Relaxed structures from a DFT study of a free-standing (110) film of 6 cation layers cut from tetragonal (P42/nmc) Hf0.5Zr0.5O2; indexed on a 3.6 × 3.6 × 5.2 Å cell, Hf and Zr in alternate planes, bare

They can include metastable forms, forms that only their symmetry keeps from distorting, and reference structures, such as a clean host or a free molecule. Many lattices were held, and may come from another functional. Learned potentials proposed many of the starting structures, and made any amorphous part.

A film (6 Hf, 24 O and 6 Zr atoms), relaxed in r2SCAN+rVV10:
36
Lattice="5.0625 0 0 0 5.1806 0 0 0 28.7" pbc="T T F"
O 1.246 1.33 6.983
O 3.796 3.852 6.995
Zr 2.518 0.007 7.846
Hf 5.054 2.592 8.011
O 3.794 1.195 8.888
O 1.264 3.976 8.887
O 1.201 1.427 9.52
O 3.866 3.736 9.539
Hf 2.526 2.58 10.508
Zr 0 5.177 10.533
O 3.835 1.512 11.636
O 1.242 3.676 11.636
O 1.23 1.049 11.96
O 3.855 4.148 11.977
Hf 0.003 2.594 13.027
Zr 2.532 0.002 13.129
O 1.267 1.618 14.348
O 1.267 4.11 14.349
O 3.798 1.068 14.355
O 3.798 3.559 14.353
Zr 0.001 5.176 15.574
Hf 2.535 2.584 15.675
O 1.322 1.032 16.727
O 3.759 4.13 16.739
O 3.773 1.501 17.067
O 1.303 3.667 17.067
Hf 5.061 2.594 18.194
Zr 2.533 5.179 18.17
O 1.337 1.439 19.166
O 3.735 3.748 19.178
O 3.8 1.201 19.816
O 1.268 3.981 19.815
Hf 2.53 2.587 20.691
Zr 5.059 5.175 20.856
O 1.274 1.327 21.709
O 3.786 3.848 21.717

A film (6 Hf, 24 O and 6 Zr atoms), relaxed in r2SCAN+rVV10:
36
Lattice="5.0625 0 0 0 5.1806 0 0 0 29" pbc="T T F"
O 1.465 3.518 6.979
O 3.971 1.079 7.1
Zr 2.676 4.844 7.875
Hf 0.193 2.3 8.035
O 4.155 3.832 8.744
O 1.467 0.941 8.938
O 1.552 3.547 9.541
O 4.07 1.249 9.762
Zr 0.231 4.869 10.437
Hf 2.622 2.265 10.751
O 3.96 3.675 11.438
O 1.159 1.128 11.7
O 1.378 3.727 12.041
O 3.629 1.228 12.428
Hf 4.983 2.685 13.06
Zr 2.274 5.159 13.339
O 3.299 3.394 14.013
O 0.997 1.462 14.382
O 0.768 4.061 14.521
O 3.209 0.562 15.122
Hf 2.363 2.596 15.626
Zr 5.054 0.22 15.944
O 4.205 2.347 16.441
O 1.569 3.981 16.968
O 1.331 1.395 17.216
O 4.176 4.684 17.667
Hf 0.052 2.817 18.223
Zr 2.439 0.143 18.531
O 3.482 1.945 19.057
O 1.116 4.065 19.484
O 1.131 1.451 19.987
O 3.565 4.377 20.243
Hf 2.475 2.789 20.884
Zr 0.041 0.112 21.111
O 3.775 1.576 21.782
O 1.232 3.983 22.021

A film (6 Hf, 24 O and 6 Zr atoms), relaxed in r2SCAN+rVV10:
36
Lattice="5.0625 0 0 0 5.1806 0 0 0 29.3" pbc="T T F"
O 4.8 3.712 6.988
O 2.005 1.082 7.312
Zr 3.573 5.01 7.877
Hf 0.862 2.482 8.163
O 2.361 3.706 8.678
O 4.363 1.366 9.058
O 4.748 3.993 9.571
O 1.638 1.697 10.063
Hf 3.287 2.851 10.488
Zr 0.457 0.267 10.856
O 2.074 4.254 11.278
O 3.948 1.363 11.814
O 4.409 3.869 12.169
O 1.211 0.982 12.75
Zr 2.869 4.99 13.131
Hf 0.015 2.41 13.53
O 1.668 3.558 13.91
O 3.538 1.31 14.494
O 4.008 3.934 14.806
O 0.816 1.685 15.39
Hf 2.469 2.833 15.77
Zr 4.678 0.254 16.169
O 1.273 4.26 16.55
O 3.138 1.374 17.131
O 3.599 3.88 17.486
O 0.41 0.988 18.022
Zr 2.027 4.975 18.444
Hf 4.259 2.391 18.811
O 0.845 3.546 19.237
O 2.797 1.249 19.729
O 3.182 3.878 20.242
O 0.121 1.538 20.622
Hf 1.62 2.762 21.137
Zr 3.971 0.234 21.423
O 0.477 4.162 21.988
O 2.745 1.533 22.312
